Relaxed structures from a DFT study of gaseous Ni(CO)2(PF3); name: dicarbonyl(trifluorophosphine)nickel

They can include metastable forms and fragments. An ion may have rearranged or come apart. Learned potentials proposed many of the starting structures.

The neutral form of Ni(CO)2(PF3) (2 C, 3 F, 1 Ni, 2 O and 1 P atoms, singlet), relaxed in ωB97X-D3(BJ):
9
pbc="F F F"
Ni -0.463 0.305 0.411
C -2.136 0.667 -0.167
O -3.183 0.886 -0.545
C 0.111 0.675 2.082
O 0.485 0.899 3.129
F 0.555 -0.942 -2.376
P 0.906 -0.604 -0.885
F 2.264 0.125 -1.164
F 1.462 -2.012 -0.485

The cation of Ni(CO)2(PF3) (2 C, 3 F, 1 Ni, 2 O and 1 P atoms, charge +1, doublet), relaxed in ωB97X-D3(BJ):
9
pbc="F F F"
Ni -0.661 0.43 0.638
C -2.29 0.456 -0.437
O -3.203 0.46 -1.079
C 0.458 0.78 2.198
O 1.124 0.973 3.074
F 0.557 -0.345 -2.283
P 0.809 -0.55 -0.778
F 2.283 -0.121 -0.647
F 0.922 -2.082 -0.687

The anion of Ni(CO)2(PF3) (2 C, 3 F, 1 Ni, 2 O and 1 P atoms, charge -1, doublet), relaxed in ωB97X-D3(BJ):
9
pbc="F F F"
Ni -0.458 0.297 0.449
C -2.105 0.562 -0.134
O -3.176 0.729 -0.541
C 0.123 0.752 2.055
O 0.525 1.047 3.101
F 0.576 -0.66 -2.404
P 0.853 -0.567 -0.829
F 2.364 -0.052 -0.989
F 1.298 -2.108 -0.708
